Relaxed structures from a DFT study of gaseous AlCl(NEt2); name: chloro(diethylamido)aluminium

They can include metastable forms and fragments. An ion may have rearranged or come apart. Learned potentials proposed many of the starting structures.

The neutral form of AlCl(NEt2) (1 Al, 4 C, 1 Cl, 10 H and 1 N atoms, doublet), relaxed in ωB97X-D3(BJ):
17
pbc="F F F"
Al 0.335 -2.163 0.412
Cl 1.259 -2.658 2.259
C -0.088 1.329 1.744
C 0.93 0.573 0.89
N 0.33 -0.428 0.001
C -0.279 0.155 -1.189
C -0.887 -0.885 -2.119
H -0.829 1.859 1.125
H -0.63 0.63 2.401
H 0.415 2.077 2.378
H 1.65 0.072 1.555
H 1.515 1.287 0.28
H -1.064 0.879 -0.903
H 0.486 0.734 -1.743
H -1.321 -0.404 -3.009
H -1.693 -1.449 -1.619
H -0.128 -1.608 -2.464

The cation of AlCl(NEt2) (1 Al, 4 C, 1 Cl, 10 H and 1 N atoms, charge +1, singlet), relaxed in ωB97X-D3(BJ):
17
pbc="F F F"
Al -0.224 1.158 0.974
Cl -0.557 2.355 2.565
C 0.111 1.98 -1.178
C 0.228 0.477 -1.432
N 0.029 -0.142 -0.121
C 0.065 -1.586 0.066
C -0.18 -1.892 1.535
H 0.913 2.344 -0.485
H -0.908 2.256 -0.801
H 0.233 2.625 -2.06
H -0.539 0.151 -2.154
H 1.221 0.236 -1.847
H -0.705 -2.06 -0.566
H 1.046 -1.976 -0.255
H 0.6 -1.432 2.169
H -0.161 -2.972 1.738
H -1.172 -1.522 1.853

The anion of AlCl(NEt2) (1 Al, 4 C, 1 Cl, 10 H and 1 N atoms, charge -1, singlet), relaxed in ωB97X-D3(BJ):
17
pbc="F F F"
Al 0.008 2.03 1.616
Cl -1.958 1.523 2.716
C 0.855 0.882 -1.942
C 1.147 0.499 -0.484
N 0.005 0.615 0.403
C -0.943 -0.476 0.278
C -0.566 -1.708 1.111
H 0.047 0.264 -2.37
H 1.749 0.755 -2.58
H 0.534 1.935 -1.993
H 1.578 -0.526 -0.462
H 1.945 1.167 -0.109
H -1.934 -0.127 0.609
H -1.06 -0.781 -0.783
H -1.287 -2.533 0.965
H -0.558 -1.438 2.179
H 0.437 -2.082 0.845
